Relaxed crystal structures

AgAuO2 (P21/c), relaxed in r2SCANh:
{"group": "P2_1/c", "cell": {"a": 5.693, "b": 3.814, "c": 5.47, "beta": 104.3}, "sites": [["Ag", "2a", 0, 0, 0], ["Au", "2d", 0.5, 0, 0.5], ["O", "4e", 0.3048, 0.2115, 0.7186]]}

NaAuO2 (C2/m), relaxed in r2SCANh:
{"group": "C2/m", "cell": {"a": 6.534, "b": 3.001, "c": 6.506, "beta": 123.98}, "sites": [["Au", "2a", 0, 0, 0], ["Na", "2d", 0, 0.5, 0.5], ["O", "4i", 0.343, 0, 0.7549]]}

AgAlO2 (Pna21), relaxed in r2SCANh:
{"group": "Pna2_1", "cell": {"a": 5.4, "b": 6.963, "c": 5.392}, "sites": [["Ag", "4a", 0.0529, 0.6317, 0.9968], ["Al", "4a", 0.0623, 0.1246, -0.002], ["O", "4a", 0.0311, 0.0695, 0.3139], ["O", "4a", 0.1254, 0.6753, 0.4323]]}
